Relaxed structures: amorphous SiO2/HfO2 with an oxide layer of 75% Ac and 25% Cs

Each slab has the added oxide between SiO2 below and HfO2 above. Learned potentials melted, quenched and relaxed it. DFT then relaxed only its middle, for up to 12 steps.

A slab (Ac6Cs2Hf24O106Si24), relaxed in r2SCAN:
162
Lattice="10.5 0 0 0 10.5 0 0 0 30" pbc="T T F"
O 7.549 8.555 5.184
O 10.416 8.448 5.32
O 9.002 6.321 5.365
O 5.518 10.246 5.528
O 6.22 2.295 5.715
Si 8.935 7.883 5.724
O 3.552 1.296 5.825
O 8.865 1.651 5.908
O 2.268 9.375 5.937
O 2.024 6.709 5.977
O 0.997 1.225 6.053
O 0.493 4.634 6.123
Si 5.123 1.172 6.205
O 8.237 4.099 6.175
Si 1.264 8.144 6.224
Si 6.49 9.203 6.262
Si 7.66 2.62 6.427
Si 9.44 5.14 6.393
Si 2.34 0.419 6.459
Si 1.809 5.321 6.844
Si 10.136 1.412 6.878
O 3.163 4.462 7.146
O 5.609 8.139 7.118
O 8.773 8.165 7.333
O 7.305 10.165 7.311
O 9.89 0.076 7.756
O 5.156 1.197 7.843
O 0.75 8.021 7.773
O 10.246 2.674 7.907
O 9.471 5.821 7.871
O 7.465 2.416 8.031
Si 8.641 9.618 8.035
O 2.434 0.303 8.069
O 1.423 5.681 8.397
O 5.323 3.706 8.543
Si 4.047 4.688 8.538
O 4.529 6.225 8.549
Si 0.167 6.698 8.569
Si 5.025 7.752 8.594
Si 6.013 2.256 8.74
O 3.753 8.69 9.01
Si 2.701 9.923 9.421
Si 10.409 2.493 9.501
O 6.284 7.745 9.634
O 8.368 9.447 9.609
O 3.326 4.298 9.889
O 0.803 3.62 10.111
O 1.34 9.468 10.065
O 10.404 6.795 10.173
O 3.399 0.612 10.312
O 6.156 1.97 10.303
O 9.685 1.474 10.37
Si 7.141 8.797 10.563
Cs 7.582 5.028 10.782
Si 2.161 4.048 10.945
O 6.033 9.934 10.875
Si 6.06 0.904 11.572
O 1.833 5.468 11.613
Si 0.557 6.507 11.721
Si 3.13 1.199 11.808
O 2.646 2.779 11.797
O 7.935 8.198 11.779
Ac 10.186 9.851 11.767
O 4.667 1.166 12.409
O 2.029 0.308 12.54
O 7.299 1.054 12.535
O 9.937 5.605 12.51
O 0.857 7.854 12.479
O 0.636 3.518 13.718
O 8.465 3.935 13.8
Si 9.911 4.624 13.836
O 9.801 0.181 14.313
Cs 7.187 6.894 14.315
Ac 7.859 1.8 14.737
O 2.69 1.862 14.813
Si 1.841 3.23 14.817
O 2.873 4.524 14.803
Ac 2.332 9.803 14.768
O 10.101 5.425 15.251
O 9.405 8.283 15.414
O 1.791 7.559 15.739
Si 9.675 9.873 15.713
O 4.575 7.166 15.968
Hf 2.988 5.978 16.136
O 1.121 3.208 16.282
O 4.052 10.108 16.392
O 0.594 9.886 16.526
O 6.272 1.825 16.605
O 8.446 10.409 16.628
Hf 0.037 7.407 16.787
O 8.578 3.054 16.919
Ac 3.976 2.119 17.095
Hf 10.1 4.3 17.057
O 7.008 8.098 17.244
Hf 5.104 8.65 17.275
O 1.234 5.801 17.393
O 3.554 4.814 17.695
O 9.185 6.008 17.748
Hf 7.384 2.177 18.272
O 10.132 8.439 18.533
Hf 7.989 9.389 18.52
O 5.708 3.346 18.734
Ac 6.835 5.886 18.715
O 6.004 10.093 18.721
O 0.402 3.686 18.837
O 4.743 7.385 18.758
O 3.444 0.935 19.117
Hf 2.068 4.916 19.074
O 8.492 0.726 19.153
Ac 1.115 0.07 19.576
O 8.125 3.668 19.583
O 8.054 7.765 19.894
O 2.286 6.566 20.047
O 2.963 3.509 20.094
Hf 4.722 0.004 20.387
Hf 9.919 7.311 20.383
O 3.092 9.221 20.411
Hf 4.805 3.552 20.538
Hf 9.814 3.498 20.551
Hf 3.979 7.461 20.621
O 0.041 5.38 20.868
O 5.424 5.456 20.854
O 5.597 1.77 21.014
O 0.356 1.895 20.984
O 0.366 8.825 21.039
O 5.553 8.779 21.06
O 9.597 0.117 22.646
O 9.594 3.625 22.646
O 9.594 7.117 22.646
O 4.347 0.118 22.654
O 4.342 3.621 22.656
O 4.343 7.118 22.655
O 1.624 0.114 22.845
O 6.871 0.116 22.847
O 1.621 3.613 22.848
O 1.622 7.113 22.85
O 6.869 3.617 22.851
O 6.87 7.116 22.852
Hf 0.512 1.862 23.13
Hf 5.759 1.865 23.14
Hf 0.508 5.363 23.133
Hf 5.756 5.367 23.141
Hf 0.511 8.862 23.131
Hf 5.76 8.866 23.139
Hf 3.094 0.112 24.237
Hf 8.348 0.114 24.232
Hf 3.092 3.612 24.24
Hf 8.346 3.616 24.233
Hf 3.094 7.112 24.24
Hf 8.347 7.114 24.235
O 4.389 1.866 24.611
O 9.641 1.868 24.6
O 4.387 5.367 24.614
O 9.64 5.368 24.607
O 4.389 8.865 24.611
O 9.642 8.864 24.602
O 1.947 1.861 24.661
O 7.202 1.865 24.661
O 1.946 5.361 24.663
O 7.2 5.366 24.664
O 1.947 8.864 24.661
O 7.201 8.867 24.662

A slab (Ac6Cs2Hf24O106Si24), relaxed in r2SCAN:
162
Lattice="10.5 0 0 0 10.5 0 0 0 30" pbc="T T F"
O 5.884 4.93 5.213
O 6.747 2.186 5.299
O 7.482 9.965 5.365
O 4.007 6.961 5.498
O 6.456 7.503 5.511
O 4.28 2.982 5.662
O 2.08 8.963 5.706
O 2.395 1.121 5.781
O 1.597 6.34 5.835
Si 5.82 3.424 5.869
O 1.711 3.65 5.865
Si 5.43 6.338 5.941
Si 7.099 0.85 6.166
Si 2.645 7.499 6.187
O 8.898 7.745 6.224
Si 7.484 8.54 6.177
Si 2.865 2.581 6.302
O 9.919 5.189 6.285
Si 1.023 4.974 6.476
Si 1.762 10.338 6.536
O 0.201 0.15 6.865
O 5.765 0.5 7.066
Si 9.241 6.435 7.114
O 8.332 1.097 7.186
O 6.34 3.605 7.41
O 5.428 6.012 7.556
O 7.07 8.876 7.725
O 7.943 5.783 7.805
O 2.886 7.628 7.792
O 3.097 2.569 7.902
Si 9.657 0.679 7.996
O 2.472 10.2 7.98
O 1.308 4.886 8.079
Si 6.574 5.019 8.193
O 10.321 6.966 8.235
Si 6.027 9.979 8.316
Si 3.154 8.936 8.714
O 10.076 2.051 8.79
O 4.735 9.194 8.844
Si 0.358 5.654 9.145
O 9.354 10.263 9.353
Si 3.029 2.63 9.5
O 6.507 0.346 9.557
O 9.815 4.45 9.569
O 4.205 3.731 9.809
O 6.568 4.87 9.78
O 1.597 3.021 10.056
Si 10.461 2.988 10.127
O 2.639 8.716 10.201
O 3.51 1.389 10.45
O 1.055 6.144 10.514
Si 5.591 3.869 10.568
Si 9.395 0.245 10.948
O 6.463 2.538 10.923
Si 6.492 0.895 11.047
O 9.76 1.853 11.157
O 7.867 0.325 11.657
Cs 6.641 7.635 11.757
O 10.249 9.762 11.842
O 0.131 3.97 11.858
Si 1.065 5.276 11.94
O 5.286 0.501 12.046
O 5.33 4.619 11.971
Si 3.755 1.156 12.065
O 2.661 4.878 12.091
Ac 1.748 8.567 12.333
O 2.741 0.248 12.842
Si 3.949 4.263 12.776
O 3.866 2.632 12.87
Ac 8.247 3.598 12.919
O 8.249 5.77 13.03
O 0.743 6.355 13.069
O 4.248 4.917 14.21
O 3.22 7.426 14.576
O 5.86 7.16 14.79
Ac 9.537 6.432 14.886
O 9.422 3.884 14.966
Si 4.462 6.42 14.985
Cs 0.928 1.737 15.06
O 6.777 3.221 15.05
O 0.664 8.177 15.649
O 8.609 8.806 16.096
Ac 4.667 3.157 16.192
O 1.272 5.561 16.255
Hf 8.12 3.596 16.445
O 4.079 5.926 16.475
Hf 2.383 7.455 16.492
Ac 6.292 8.937 16.528
O 4.299 0.758 16.602
O 8.428 5.495 17.019
O 8.95 1.921 17.057
O 4.021 8.436 17.305
Hf 10.113 8.964 17.301
O 1.635 9.24 17.582
O 2.776 3.821 17.732
Si 1.621 4.996 17.71
O 6.348 3.442 17.873
Hf 3.32 10.266 17.963
O 6.752 7.339 18.364
O 6.892 0.225 18.492
O 1.995 6.463 18.462
O 0.487 4.205 18.556
O 9.833 7.476 18.591
O 2.056 1.165 18.722
O 9.822 10.414 18.748
Hf 8.412 1.487 18.875
Hf 8.193 6.088 18.889
O 8.396 3.769 19.289
Hf 3.035 3.137 19.637
O 4.618 2.033 19.725
O 4.219 9.693 19.657
Hf 6.156 3.656 19.889
O 4.359 4.639 19.855
Ac 4.909 7.168 19.885
Hf 0.758 0.446 20.106
Hf 0.689 7.026 20.146
Hf 5.841 0.164 20.222
O 9.784 1.858 20.332
Hf 10.223 3.885 20.368
O 6.831 5.525 20.463
O 9.564 5.825 20.462
O 7.038 1.905 20.626
O 1.349 8.963 20.581
O 1.603 5.314 20.733
O 1.659 2.267 20.807
O 6.74 9.015 20.754
O 0.42 0.261 22.328
O 5.671 0.258 22.331
O 0.416 3.748 22.339
O 5.667 3.747 22.332
O 0.419 7.247 22.328
O 5.67 7.248 22.326
O 2.945 0.251 22.519
O 8.195 0.254 22.527
O 2.941 3.747 22.533
O 8.192 3.751 22.536
O 2.941 7.245 22.517
O 8.192 7.252 22.524
Hf 1.825 1.998 22.818
Hf 7.077 2.002 22.82
Hf 1.824 5.495 22.818
Hf 7.077 5.5 22.815
Hf 1.829 8.998 22.805
Hf 7.079 9.002 22.814
Hf 4.411 0.247 23.91
Hf 9.664 0.252 23.913
Hf 4.412 3.746 23.915
Hf 9.661 3.75 23.922
Hf 4.41 7.245 23.905
Hf 9.661 7.251 23.911
O 0.453 1.998 24.292
O 3.261 1.994 24.344
O 5.701 2 24.29
O 8.513 2 24.349
O 0.451 5.503 24.289
O 3.262 5.501 24.341
O 5.7 5.499 24.282
O 8.511 5.506 24.343
O 0.452 9.002 24.273
O 3.262 8.996 24.331
O 5.7 8.999 24.277
O 8.513 9.001 24.342

A slab (Ac6Cs2Hf24O106Si24), relaxed in r2SCAN:
162
Lattice="10.5 0 0 0 10.5 0 0 0 30" pbc="T T F"
O 0.84 8.941 5.121
O 9.098 7.178 5.363
O 5.346 7.885 5.44
O 3.725 9.862 5.384
O 8.989 4.465 5.625
O 6.382 10.398 5.574
O 1.665 0.791 5.687
O 8.192 1.866 5.78
O 4.191 5.452 5.816
O 6.791 5.821 5.84
Si 2.143 9.735 5.825
O 2.261 3.598 5.852
Si 9.937 8.491 5.9
Si 5.168 9.394 6.008
O 8.937 9.77 5.989
Si 8.383 5.905 6.11
Si 5.375 6.476 6.238
Si 7.77 0.373 6.288
Si 1.586 2.216 6.45
Si 9.028 3.075 6.477
Si 2.922 4.879 6.644
O 0.037 2.566 6.656
O 1.899 6.135 6.883
O 2.336 8.826 7.186
O 10.449 7.977 7.354
O 5.347 9.317 7.636
O 8.534 5.994 7.735
Si 1.474 7.513 7.662
O 2.355 1.893 7.836
O 5.153 6.781 7.835
O 7.542 0.557 7.884
O 8.458 3.424 7.975
O 3.437 4.273 8.075
Si 8.52 4.809 8.845
Si 5.214 8.133 8.751
Si 2.932 2.97 8.89
O 1.568 6.951 9.181
O 10.079 4.933 9.356
Si 7.76 0.512 9.504
O 4.214 2.329 9.626
O 6.476 7.758 9.664
O 3.984 8.497 9.73
O 1.812 3.368 9.984
O 7.521 5.242 10.021
Si 0.355 6.215 9.976
O 8.823 1.603 10.089
O 9.791 7.392 10.124
O 8.354 9.605 10.082
O 6.318 0.82 10.151
Si 6.804 6.573 10.731
Si 4.98 1.489 10.769
Si 8.946 8.423 11.012
Si 3.536 9.193 11.147
O 1.905 9.187 11.163
O 4.069 0.236 11.261
O 1.016 5.533 11.313
Si 1.182 3.837 11.416
Si 9.605 1.702 11.514
O 0.418 0.769 11.574
O 10.182 3.221 11.633
O 5.666 5.965 11.607
O 7.833 7.446 11.699
O 5.339 2.475 11.997
O 9.923 8.947 12.181
Si 0.82 9.824 12.213
O 4.105 8.405 12.416
O 2.159 3.666 12.633
Ac 3.554 5.743 12.566
O 8.588 1.339 12.717
Cs 8.261 4.877 13.302
Si 5.218 2.661 13.648
O 1.345 9.833 13.704
O 4.832 4.178 14.038
O 4.316 1.471 14.203
O 6.742 2.399 14.241
Si 8.043 1.37 14.279
Ac 4.987 9.754 14.352
O 3.235 6.668 14.685
O 7.529 10.406 14.802
Cs 1.641 1.962 15.25
O 9.053 2.116 15.258
Ac 1.553 8.109 15.437
O 7.314 5.291 15.927
O 3.232 9.688 15.964
Ac 5.052 5.747 16.166
O 5.606 8.235 16.538
Ac 7.748 3.32 17.017
Ac 8.272 9.115 16.991
O 10.356 7.734 17.243
O 9.92 0.244 17.61
Hf 4.143 9.027 17.619
O 5.192 0.32 17.666
O 5.326 3.914 17.655
O 2.627 7.617 17.659
Hf 0.905 7.56 18.903
O 9.352 3.015 18.966
O 7.376 5.357 19.069
O 1.951 9.67 19.071
O 7.385 9.695 19.125
O 1.802 5.561 19.158
Hf 0.346 0.498 19.26
O 1.44 2.351 19.332
O 6.702 2.339 19.369
Hf 5.797 0.46 19.504
Hf 5.673 4.373 19.518
O 4.652 6.108 19.691
O 9.974 6.159 19.742
O 4.622 9.117 19.686
Hf 0.294 4.204 19.759
O 10.093 8.961 19.874
O 4.136 0.908 20.61
O 9.459 0.837 20.691
Hf 8.239 2.472 20.745
O 4.072 3.823 20.671
Hf 3.06 5.724 20.708
Hf 8.264 5.815 20.763
Hf 3.019 9.533 20.782
Hf 8.397 9.472 20.831
Hf 2.771 2.328 20.866
O 2.153 7.629 21.033
O 9.47 4.094 21.244
O 7.503 7.646 21.244
O 1.686 0.562 21.337
O 7.013 0.58 21.326
O 1.653 4.123 21.338
O 6.916 4.165 21.314
O 8.2 2.382 22.949
O 8.204 5.868 22.949
O 8.198 9.37 22.948
O 2.952 2.371 22.957
O 2.954 5.877 22.956
O 2.95 9.373 22.957
O 0.426 2.375 23.143
O 5.674 2.375 23.144
O 0.429 5.876 23.148
O 5.677 5.873 23.142
O 0.424 9.375 23.143
O 5.673 9.375 23.144
Hf 1.543 0.624 23.439
Hf 6.79 0.625 23.432
Hf 1.546 4.124 23.439
Hf 6.797 4.124 23.434
Hf 1.545 7.625 23.441
Hf 6.792 7.624 23.431
Hf 4.212 2.372 24.539
Hf 9.459 2.374 24.533
Hf 4.214 5.872 24.537
Hf 9.458 5.872 24.535
Hf 4.208 9.373 24.54
Hf 9.457 9.373 24.532
O 2.917 0.623 24.911
O 8.167 0.625 24.897
O 2.922 4.126 24.909
O 8.17 4.126 24.91
O 2.92 7.626 24.913
O 8.168 7.621 24.901
O 0.107 0.624 24.961
O 5.36 0.624 24.964
O 0.111 4.122 24.963
O 5.364 4.123 24.962
O 0.109 7.625 24.965
O 5.362 7.623 24.96

A slab (Ac6Cs2Hf24O106Si24), relaxed in r2SCAN:
162
Lattice="10.5 0 0 0 10.5 0 0 0 30" pbc="T T F"
O 9.739 0.756 5.217
O 1.187 9.284 5.346
O 9.006 8.667 5.544
O 8.738 3.546 5.644
O 8.251 6.157 5.628
Si 10.173 9.781 5.803
O 3.973 8.956 5.946
O 2.245 6.961 6.003
O 6.047 0.08 6.061
Si 9.345 2.083 6.127
O 5.645 2.652 6.153
O 3.972 4.904 6.152
O 6.487 8.022 6.215
Si 2.411 8.58 6.218
Si 8.047 7.609 6.342
Si 8.325 4.835 6.565
Si 5.438 9.182 6.621
O 3.032 2.526 6.671
O 0.265 2.458 6.793
Si 4.377 3.445 6.785
Si 6.451 1.424 6.865
Si 2.793 5.747 6.932
O 8.058 1.578 6.988
Si 1.647 2.975 7.426
O 1.712 4.614 7.403
O 6.914 4.845 7.412
O 10.213 9.863 7.424
O 9.506 5.06 7.678
O 2.159 9.079 7.754
O 8.411 7.379 7.95
O 3.34 6.514 8.244
O 4.755 3.789 8.345
O 0.404 7.352 8.347
O 5.422 9.258 8.264
O 5.941 1.275 8.398
Si 0.667 8.96 8.368
Si 9.608 6.411 8.576
Si 6.05 4.673 8.793
O 1.731 2.239 8.855
Si 5.747 10.441 9.308
O 5.572 6.041 9.469
Si 4.008 6.494 9.69
O 7.237 4.092 9.802
O 0.396 9.388 9.913
O 9.873 3.27 10
O 9.299 5.838 10.073
Si 0.834 2.564 10.229
O 7.029 9.992 10.201
O 3.199 5.253 10.313
O 4.611 0.336 10.41
Si 8.707 4.314 10.522
O 4.002 7.786 10.578
O 0.621 1.208 11.041
O 4.383 2.933 10.983
O 1.734 3.436 11.26
Si 3.231 4.03 11.311
Si 0.126 10.198 11.319
Si 4.935 1.522 11.551
Cs 7.225 7.242 11.587
Si 7.394 0.064 11.726
O 6.605 1.549 11.678
O 9.027 10.346 11.725
O 8.473 4.301 12.117
Ac 3.633 9.055 12.498
O 1.072 9.649 12.509
O 3.591 4.671 12.739
O 4.129 0.954 12.81
O 6.645 9.797 12.925
O 5.419 3.031 13.739
Hf 7.292 3.694 13.79
O 6.458 5.679 13.812
Si 4.056 3.846 14.051
O 4.35 7.417 14.115
O 8.13 2.096 14.354
O 2.784 2.997 14.487
Ac 1.661 0.81 14.613
Cs 10.389 6.352 14.647
Si 5.307 6.283 14.749
O 3.625 10.016 15.028
Ac 5.887 0.651 15.085
O 4.24 5.041 15.179
O 0.627 3.653 15.712
O 7.157 3.981 15.801
O 1.081 8.886 15.934
O 10.222 0.563 16.117
O 8.846 8.851 16.075
O 5.802 6.883 16.182
O 4.414 2.757 16.424
Hf 2.434 3.743 16.477
Ac 3.391 8.164 16.578
Si 10.242 9.517 16.584
Ac 9.254 2.692 16.673
O 2.006 1.787 17.036
O 1.904 5.845 16.989
O 8.574 6.243 16.999
Hf 7.374 7.918 17
O 6.064 9.472 17.117
O 6.955 1.689 17.27
Hf 5.979 3.378 17.318
O 10.415 9.575 18.249
O 2.937 9.673 18.436
O 2.807 4.091 18.524
Hf 1.563 0.714 18.601
O 6.862 4.806 18.634
O 10.08 4.453 18.667
Hf 1.5 5.699 18.936
Hf 8.635 5.946 18.899
O 7.937 7.929 18.948
O 10.436 1.773 19.1
O 5.287 2.583 19.336
Ac 6.589 0.221 19.358
O 2.865 7.063 19.455
O 10.383 6.906 19.626
O 2.638 1.514 20.004
O 8.03 2.341 20.081
Hf 9.932 8.825 20.137
Hf 9.878 3.206 20.294
Hf 3.323 3.304 20.265
Hf 3.106 8.85 20.265
Hf 6.6 3.772 20.355
O 1.25 9.662 20.646
O 1.405 4.354 20.676
O 4.78 9.788 20.71
O 8.477 9.952 20.746
O 8.423 4.806 20.765
O 4.808 4.61 20.854
O 6.589 3.349 22.42
O 3.101 3.352 22.417
O 10.076 3.351 22.414
O 3.111 8.604 22.41
O 6.601 8.601 22.415
O 10.091 8.602 22.412
O 3.096 0.631 22.603
O 6.595 0.631 22.612
O 10.092 0.63 22.605
O 3.099 5.878 22.613
O 6.595 5.88 22.618
O 10.093 5.877 22.612
Hf 1.343 4.771 22.897
Hf 4.846 4.766 22.906
Hf 8.341 4.765 22.903
Hf 1.345 10.02 22.89
Hf 4.847 10.016 22.893
Hf 8.342 10.016 22.896
Hf 3.093 2.102 23.998
Hf 6.591 2.103 24.005
Hf 10.088 2.103 23.997
Hf 3.101 7.357 23.997
Hf 6.599 7.356 24.004
Hf 10.097 7.354 23.998
O 1.342 0.962 24.415
O 4.838 0.956 24.421
O 8.343 0.956 24.423
O 1.335 3.401 24.364
O 4.84 3.399 24.382
O 8.334 3.4 24.381
O 1.347 6.215 24.421
O 4.846 6.211 24.429
O 8.35 6.209 24.427
O 1.352 8.655 24.361
O 4.851 8.653 24.373
O 8.347 8.652 24.375

A slab (Ac6Cs2Hf24O106Si24), relaxed in r2SCAN:
162
Lattice="10.5 0 0 0 10.5 0 0 0 30" pbc="T T F"
O 8.508 2.124 5.33
O 8 7.351 5.341
O 0.157 7.94 5.298
O 2.84 7.321 5.38
O 0.565 1.267 5.485
O 5.411 6.386 5.545
O 2.162 9.77 5.495
O 5.884 2.443 5.57
O 3.276 1.653 5.701
O 7.429 4.682 5.699
O 9.048 9.944 5.696
Si 1.643 8.293 5.878
Si 9.2 8.319 5.947
Si 9.534 1 5.963
Si 7.337 3.072 6.004
Si 6.974 6.236 6.017
Si 1.981 0.748 6.11
Si 3.934 6.487 6.24
Si 4.66 1.943 6.52
O 3.195 5.057 6.465
O 4.979 0.571 7.335
O 1.437 8.235 7.474
O 9.583 1.3 7.567
O 7.467 2.858 7.612
O 4.41 3.12 7.609
O 7.012 6.582 7.618
O 9.196 7.953 7.55
O 4.149 7.168 7.681
O 1.915 0.639 7.756
Si 3.121 4.091 7.753
O 1.792 3.168 7.885
O 7.395 0.229 8.182
Si 8.22 1.629 8.37
Si 5.835 0.018 8.588
Si 8.152 7.243 8.578
Si 1.863 1.843 8.847
O 5.519 8.984 8.899
Si 1.521 8.272 9.036
O 3.262 4.904 9.129
Si 4.363 7.9 9.082
O 3.018 8.668 9.511
O 8.616 6.057 9.593
O 1.13 6.8 9.624
O 7.957 8.492 9.642
O 0.569 9.359 9.735
O 5.66 0.929 9.915
O 3.015 1.644 10.007
O 8.195 1.784 9.99
O 0.702 1.936 10.03
O 4.68 6.82 10.247
Si 3.895 5.404 10.51
Si 6.936 1.189 10.88
O 5.031 4.372 10.979
Si 1.862 1.692 11.243
Si 8.645 5.981 11.225
Si 1.164 6.508 11.226
Si 8.164 8.893 11.202
Si 0.617 9.419 11.357
O 2.584 5.698 11.521
O 7.208 10.192 11.546
O 10.242 5.798 11.644
O 7.676 4.788 11.753
O 9.566 9.498 11.768
O 1.495 0.167 11.865
O 6.583 2.36 11.925
O 8.061 7.388 11.891
O 1.247 8 11.926
Si 6.23 3.967 12.03
O 2.143 2.654 12.447
O 5.671 4.323 13.45
Cs 3.645 9.364 13.859
Cs 9.872 1.831 14.226
Ac 3.167 4.211 14.405
Ac 7.33 5.512 15.071
O 2.92 6.585 15.254
O 1.064 3.996 15.523
O 6.17 7.546 15.643
O 9.091 6.953 15.71
O 8.149 3.458 16.033
O 5.06 4.999 16.008
O 3.628 2.636 16.294
Hf 4.444 7.107 16.512
O 0.119 9.197 16.478
O 4.036 9.067 16.622
O 0.654 1.316 16.822
Ac 0.722 6.692 16.78
Ac 8.08 8.514 17.142
Hf 1.107 3.255 17.345
Si 0.422 10.369 17.547
Hf 4.475 3.935 17.568
O 2.558 4.79 17.783
Hf 8.075 3.776 17.91
O 7.327 5.695 17.875
Ac 3.97 0.467 17.991
O 10.159 4.548 17.979
O 6.14 2.869 18.198
O 4.717 6.092 18.33
O 9.532 10.438 18.442
O 1.715 9.996 18.514
O 2.369 2.247 18.703
O 9.573 7.495 18.704
O 2.26 7.391 18.907
O 9.203 2.509 19.085
O 6.387 8.193 19.142
O 5.989 0.621 19.545
Hf 3.126 5.785 19.688
Hf 6.354 6.183 19.684
O 4.307 3.961 19.785
O 7.198 4.342 20.107
Hf 9.427 0.887 20.276
Hf 6.036 2.589 20.326
Hf 2.042 8.837 20.287
O 3.923 9.518 20.293
O 1.697 4.564 20.417
Hf 9.435 8.21 20.527
Hf 2.524 2.762 20.575
Ac 9.764 4.574 20.585
Hf 5.994 9.469 20.6
O 8.084 9.744 20.686
O 0.3 9.769 20.704
O 4.516 6.631 20.907
O 0.671 1.932 21.022
O 7.906 6.834 21.006
O 4.249 1.8 21.09
O 7.769 1.827 21.119
O 0.689 7.151 21.059
O 2.514 3.106 22.685
O 6.011 3.112 22.682
O 9.512 3.107 22.68
O 2.515 8.354 22.684
O 6.012 8.361 22.68
O 9.509 8.357 22.681
O 2.511 0.577 22.876
O 6.011 0.584 22.875
O 9.513 0.58 22.877
O 2.511 5.827 22.878
O 6.012 5.834 22.881
O 9.512 5.83 22.871
Hf 0.763 1.694 23.166
Hf 4.261 1.697 23.166
Hf 7.762 1.698 23.163
Hf 0.762 6.943 23.163
Hf 4.26 6.946 23.168
Hf 7.762 6.948 23.164
Hf 2.511 4.357 24.27
Hf 6.011 4.361 24.269
Hf 9.511 4.36 24.263
Hf 2.511 9.607 24.268
Hf 6.011 9.611 24.265
Hf 9.51 9.609 24.266
O 0.761 3.064 24.637
O 4.263 3.065 24.641
O 7.762 3.066 24.637
O 0.76 8.313 24.635
O 4.263 8.315 24.641
O 7.762 8.316 24.639
O 0.761 0.255 24.695
O 4.261 0.257 24.692
O 7.76 0.258 24.69
O 0.759 5.506 24.692
O 4.259 5.507 24.696
O 7.764 5.508 24.691

A slab (Ac6Cs2Hf24O106Si24), relaxed in r2SCAN:
162
Lattice="10.5 0 0 0 10.5 0 0 0 30" pbc="T T F"
O 2.934 7.616 5.07
O 2.021 5.082 5.223
O 2.283 10.496 5.438
O 10.009 3.853 5.589
O 4.697 5.555 5.628
O 1.854 2.555 5.843
O 7.084 4.106 5.844
Si 3.159 6.142 5.754
Si 1.091 3.98 6.022
Si 2.674 8.983 5.952
O 6.705 0.15 6.202
Si 2.622 1.268 6.422
O 4.266 1.364 6.41
Si 8.585 3.684 6.435
O 9.384 10.019 6.399
Si 6.032 5.204 6.518
O 4.204 9.258 6.529
Si 5.177 0.056 6.809
O 8.49 2.088 6.779
O 6.965 6.523 6.771
O 1.292 8.655 6.783
Si 8.154 0.487 6.93
O 9.471 7.399 7.002
Si 10.236 8.835 7.195
O 2.877 6.383 7.341
O 1.141 4.42 7.588
O 8.774 4.814 7.616
Si 8.352 6.4 7.634
O 2.164 1.002 7.982
O 5.543 4.683 7.992
Si 2.068 5.465 8.404
O 5.476 10.496 8.372
O 8.065 0.122 8.508
O 10.206 9.215 8.775
O 6.443 2.272 8.969
Si 6.688 0.68 9.224
O 0.945 6.348 9.245
O 8.089 6.756 9.204
O 3.546 2.667 9.3
Si 6.15 3.828 9.27
Si 2.417 1.518 9.476
O 3.041 5.096 9.606
O 7.522 4.343 9.915
O 1.073 2.095 10.092
Si 3.603 3.833 10.409
Si 10.328 9.115 10.351
O 3.203 0.481 10.474
Si 8.106 5.728 10.467
O 5.196 4.075 10.566
O 1.362 9.268 10.745
O 6.891 0.395 10.815
Si 0.363 6.335 10.765
O 9.62 5.223 10.87
O 9.96 7.67 10.981
O 9.435 10.228 11.059
Si 2.382 10.149 11.598
O 7.285 6.284 11.741
Si 8.214 0.396 11.839
O 2.994 3.578 11.861
O 1.352 5.887 11.915
Ac 0.274 3.05 12.023
O 8.611 1.866 12.335
O 3.342 9.074 12.326
O 1.666 0.679 12.632
Cs 5.629 2.199 12.831
O 5.597 7.969 12.911
O 7.804 10.014 13.148
Si 6.715 6.825 13.162
Ac 2.854 5.317 13.649
Si 4.292 8.703 13.597
O 7.927 7.498 14.029
O 6.125 5.598 14.086
O 1.077 3.923 14.27
Si 8.191 9.073 14.433
O 3.608 7.535 14.507
O 4.413 10.044 14.472
Ac 2.507 1.027 14.802
O 9.666 9.312 15.012
O 3.968 3.066 15.066
Cs 8.487 1.748 15.438
O 7.167 9.467 15.633
O 8.645 4.962 15.685
Hf 6.863 5.473 16.01
O 1.247 6.858 16.187
O 0.912 2.135 16.416
Ac 0.383 4.629 16.53
Si 4.26 3.337 16.606
O 6.088 7.197 16.644
O 5.883 3.74 16.82
Ac 3.407 7.793 16.908
O 1.956 10.106 16.856
O 3.418 4.654 17.097
Ac 10.464 8.686 17.186
Hf 6.691 8.908 17.482
O 3.808 2.047 17.557
O 4.967 9.755 17.736
Hf 1.691 1.365 18.006
O 8.359 9.925 18.027
O 7.557 5.42 18.137
O 8.746 2.858 18.56
Hf 6.915 3.608 18.752
O 1.988 6.469 18.829
O 0.098 0.541 18.925
O 6.526 1.573 18.879
O 1.527 3.375 18.974
O 4.561 6.538 19.069
O 9.889 6.896 19.112
Hf 4.63 0.682 19.184
Hf 3.365 4.969 19.155
Hf 8.548 0.96 19.287
O 6.974 7.785 19.382
O 2.703 0.235 19.473
O 5.034 3.844 19.748
Hf 8.207 6.297 19.829
O 5.354 9.694 20.327
Hf 1.06 6.826 20.532
O 0.664 8.727 20.481
Hf 5.238 7.596 20.624
O 7.447 4.463 20.652
Hf 0.748 3.428 20.83
Hf 0.864 0.12 20.855
O 7.894 0.155 20.933
O 2.409 5.043 20.949
O 4.812 1.645 21.146
O 9.906 1.827 21.073
O 10.079 5.204 21.115
O 3.329 8.014 21.107
O 2.001 1.837 21.191
Hf 5.802 3.682 21.728
O 5.073 5.753 21.92
Hf 6.073 0.196 21.963
O 7.628 6.953 22.067
O 6.965 2.205 22.465
O 5.515 8.439 22.554
O 1.987 10.248 22.553
O 1.623 3.603 22.678
O 1.841 6.863 22.693
O 9.998 10.223 22.676
Hf 3.199 1.611 22.815
Hf 8.838 5.291 22.932
O 9.884 7.081 22.93
Hf 8.805 1.468 22.967
O 4.247 3.43 22.967
Hf 3.142 5.224 22.992
Hf 3.43 8.648 23.001
O 4.426 0.072 23.239
O 9.493 3.387 23.172
Hf 8.501 8.591 23.338
O 7.498 10.384 23.335
O 6.929 4.804 23.712
Hf 6.055 6.668 23.791
O 4.06 6.814 24.053
Hf 0.806 10.321 24.265
Hf 0.63 3.436 24.372
Hf 0.744 6.974 24.391
O 2.018 1.653 24.478
O 2.099 8.699 24.631
O 10.014 1.471 24.66
O 2.011 5.079 24.701
O 10.034 5.262 24.712
O 7.331 7.794 24.743
O 10.072 8.731 24.816
